Relaxed structures from a DFT study of these cases:
- bulk wurtzite Al0.67Sc0.33N; ordered alloy with zigzag chains of the rarer cation, stress-free
- bulk fcc Pt; stress-free
- a shorted capacitor of wurtzite Al0.67Sc0.33N (0001) between Pt(111) electrodes; 8 cation planes thick, ordered alloy with zigzag chains of the rarer cation, fcc Pt strained to fit the film, abrupt single-domain model

They can include metastable forms, forms that only their symmetry keeps from distorting, and reference structures, such as a clean host or a free molecule. Many lattices were held, and may come from another functional. Learned potentials proposed many of the starting structures, and made any amorphous part.

A periodic stack of film and electrode (17 Al, 24 N, 20 Pt and 7 Sc atoms), relaxed in r2SCAN+rVV10 with its third lattice vector free:
68
Lattice="5.6364 0 0 -2.8182 4.9051 0 1.4974 -0.8089 31.348" pbc="T T T"
N 2.976 1.851 1.868
N 0.157 3.196 1.868
N 5.566 0.071 1.978
Sc 2.002 0.071 2.36
Al -0.874 1.738 2.442
Al 1.945 3.309 2.441
N 4.69 1.842 4.329
N 1.872 3.205 4.328
N 2.092 0.071 4.521
Sc 5.647 0.071 4.862
Al 2.907 1.752 4.92
Al 0.089 3.295 4.92
N 2.983 1.851 6.804
N 0.165 3.197 6.805
N 5.573 0.072 7.023
Sc 2.028 0.071 7.335
Al 4.759 1.757 7.41
Al 1.942 3.291 7.41
N 4.68 1.858 9.286
N 1.862 3.189 9.286
N 2.1 0.071 9.519
Sc 5.63 0.071 9.798
Al 2.911 1.765 9.903
Al 0.093 3.282 9.903
N 2.997 1.875 11.78
N 0.178 3.171 11.779
N 5.549 0.07 11.966
Sc 2.023 0.07 12.209
Al 4.763 1.749 12.396
Al 1.945 3.296 12.397
N 2.114 0.069 14.314
N 4.7 1.847 14.293
N 1.881 3.197 14.294
Sc 5.709 0.07 14.753
Al 2.899 1.706 14.842
Al 0.08 3.337 14.843
N 2.906 1.709 16.742
N 0.086 3.337 16.744
N 5.719 0.071 16.953
Al 2.025 0.072 17.329
Al 4.754 1.758 17.35
Al 1.937 3.287 17.347
Pt 5.701 0.069 19.579
Pt 2.87 0.074 19.687
Pt 1.495 2.54 19.685
Pt 4.309 2.513 19.689
Pt 1.511 4.175 21.947
Pt 0.084 1.697 21.951
Pt 2.902 1.714 21.975
Pt -1.336 4.177 21.953
Pt 1.506 0.922 24.209
Pt 4.333 0.896 24.188
Pt 0.116 3.364 24.162
Pt 2.937 3.354 24.194
Pt 2.962 0.145 26.406
Pt 5.698 0.069 26.396
Pt 4.405 2.498 26.385
Pt 1.536 2.559 26.455
Pt -1.284 4.168 28.426
Pt 0.216 1.589 28.733
Pt 3.039 1.847 28.744
Pt 1.372 4.149 28.815
N 0.507 1.112 30.752
N 3.325 2.319 30.758
N 3.679 -0.737 30.938
Sc 1.527 -0.737 31.089
Al 4.4 0.931 31.334
Al 1.58 2.498 31.336

A periodic stack of film and electrode (17 Al, 24 N, 20 Pt and 7 Sc atoms), relaxed in r2SCAN+rVV10 with its third lattice vector free:
68
Lattice="5.6364 0 0 -2.8182 4.9051 0 3.0065 0.0003 31.3024" pbc="T T T"
Al 0.059 3.239 0.036
Al 2.824 4.904 0.119
N 2.951 1.784 1.808
N 0.13 3.13 1.912
N 5.527 0.001 2.054
Sc 1.986 0.01 2.369
Al 4.716 1.679 2.458
Al 1.916 3.219 2.458
N 4.646 1.77 4.339
N 1.843 3.113 4.34
N -0.752 4.902 4.529
Al 0.057 3.216 4.931
Sc 2.796 4.898 4.857
Al 2.875 1.673 4.953
N 2.95 1.77 6.829
N 0.133 3.114 6.815
N 2.719 4.895 7.016
Sc -0.828 4.893 7.343
Al 4.73 1.673 7.426
Al 1.909 3.214 7.425
N 4.653 1.775 9.305
N 1.832 3.114 9.304
N -0.751 4.896 9.509
Sc 2.792 4.897 9.824
Al 2.876 1.677 9.912
Al 0.058 3.212 9.915
N 2.956 1.781 11.791
N 0.138 3.109 11.793
N 2.715 4.897 11.988
Sc -0.824 4.898 12.289
Al 4.73 1.675 12.404
Al 1.912 3.215 12.404
N 4.657 1.776 14.284
N 1.839 3.114 14.285
N -0.741 4.897 14.44
Sc 2.813 4.898 14.778
Al 2.876 1.664 14.882
Al 0.057 3.226 14.882
N 2.946 1.764 16.767
N 0.129 3.124 16.768
N 2.707 4.899 16.934
Al 4.73 1.667 17.381
Al 1.914 3.224 17.378
Sc -0.835 4.896 17.393
Pt 5.872 0.018 19.779
Pt 1.654 2.478 19.788
Pt 4.463 2.453 19.78
Pt 3.07 0.012 19.854
Pt 3.043 1.639 22.105
Pt 5.86 1.63 22.081
Pt 1.658 4.083 22.11
Pt 4.454 4.092 22.09
Pt 4.464 0.797 24.336
Pt 7.284 0.825 24.341
Pt 3.061 3.265 24.331
Pt 5.86 3.27 24.304
Pt 4.408 2.418 26.523
Pt 1.646 2.519 26.534
Pt 3.108 4.852 26.545
Pt 0.246 4.896 26.584
Pt 5.86 1.629 28.579
Pt 2.869 1.615 28.877
Pt 4.556 3.938 28.863
Pt 1.73 4.256 28.934
N 2.192 1.621 30.882
N 4.898 3.351 30.877
N 2.068 4.85 31.042
Al 5.884 1.671 31.199
